Relaxed structures: NiI3

Sheets with different numbers of (0001) layers were taken from layered NiI3, stacked as in the bulk. Each sheet stands free in vacuum, and its atoms and in-plane lattice relaxed.

NiI3 (R-3), spin-polarized, relaxed in r2SCAN+D3(BJ):
{"group": "R-3", "cell": {"a": 6.689, "c": 19.755}, "sites": [["I", "18f", 0.0026, 0.6475, 0.4221], ["Ni", "6c", 0, 0, 0.1661]]}

NiI3 (R-3), spin-polarized, relaxed in rVV10:
{"group": "R-3", "cell": {"a": 6.803, "c": 18.956}, "sites": [["I", "18f", 0.0042, 0.6511, 0.4191], ["Ni", "6c", 0, 0, 0.1655]]}

NiI3 (R-3), spin-polarized, relaxed in r2SCAN+rVV10:
{"group": "R-3", "cell": {"a": 6.677, "c": 19.63}, "sites": [["I", "18f", 0.0028, 0.3539, 0.4217], ["Ni", "6c", 0, 0, 0.166]]}

A sheet of NiI3 (R-3), 1 layer, spin-polarized, relaxed in r2SCAN+D3(BJ):
8
Lattice="6.6652 0 0 -3.3326 5.7723 0 0 0 16.0673" pbc="T T F"
I 0.968 1.924 6.472
I -2.15 3.972 6.472
I 1.182 5.649 6.472
Ni 0 0 8.034
Ni 0 3.848 8.034
I -0.968 1.924 9.595
I 2.15 3.972 9.595
I -1.182 5.649 9.595

A sheet of NiI3 (R-3), 1 layer, spin-polarized, relaxed in rVV10:
8
Lattice="6.7184 0 0 -3.3592 5.8183 0 0 0 16.0673" pbc="T T F"
I 0.994 1.939 6.47
I -2.177 3.988 6.47
I 1.182 5.71 6.47
Ni 0 0 8.034
Ni 0 3.879 8.034
I -0.994 1.939 9.597
I 2.177 3.988 9.597
I -1.183 5.71 9.597

A sheet of NiI3 (R-3), 1 layer, spin-polarized, relaxed in r2SCAN+rVV10:
8
Lattice="6.6379 0 0 -3.319 5.7486 0 0 0 16.0673" pbc="T T F"
I 0.976 1.916 6.475
I -2.147 3.945 6.475
I 1.171 5.636 6.475
Ni 0 0 8.034
Ni 0 3.832 8.034
I -0.976 1.916 9.593
I 2.147 3.945 9.593
I -1.171 5.636 9.593

A sheet of NiI3 (R-3), 2 layers, spin-polarized, relaxed in r2SCAN+D3(BJ):
16
Lattice="6.6913 0 0 -3.3456 5.7948 0 0 0 22.3861" pbc="T T F"
I 0.965 1.915 6.349
I -2.17 4.001 6.349
I 1.204 5.673 6.349
Ni 0 0 7.887
Ni 0 3.863 7.905
I -0.97 1.899 9.441
I 2.186 4.005 9.441
I -1.216 5.685 9.441
I 4.316 0.032 12.945
I 1.216 2.041 12.945
I 4.505 3.722 12.945
Ni 3.346 1.932 14.5
Ni 0 3.863 14.482
I 2.38 0.017 16.037
I 5.487 2.053 16.037
I 2.17 3.725 16.037

A sheet of NiI3 (R-3), 2 layers, spin-polarized, relaxed in rVV10:
16
Lattice="6.7639 0 0 -3.3819 5.8577 0 0 0 22.3861" pbc="T T F"
I 0.991 1.945 6.447
I -2.193 4.027 6.447
I 1.202 5.743 6.447
Ni 0 0 7.983
Ni 0 3.905 8.012
I -1.005 1.921 9.548
I 2.221 4.027 9.548
I -1.216 5.767 9.548
I 4.387 0.032 12.838
I 1.216 2.043 12.838
I 4.543 3.783 12.838
Ni 3.382 1.953 14.403
Ni 0 3.905 14.374
I 2.391 0.007 15.939
I 5.562 2.067 15.939
I 2.193 3.783 15.939

A sheet of NiI3 (R-3), 2 layers, spin-polarized, relaxed in r2SCAN+rVV10:
16
Lattice="6.6681 0 0 -3.3341 5.7748 0 0 0 22.3861" pbc="T T F"
I 0.973 1.91 6.361
I -2.167 3.977 6.361
I 1.193 5.663 6.361
Ni 0 0 7.896
Ni 0 3.85 7.913
I -0.978 1.894 9.45
I 2.182 3.981 9.45
I -1.205 5.674 9.45
I 4.312 0.031 12.936
I 1.205 2.025 12.936
I 4.486 3.719 12.936
Ni 3.334 1.925 14.49
Ni 0 3.85 14.473
I 2.361 0.015 16.025
I 5.475 2.037 16.025
I 2.167 3.723 16.025
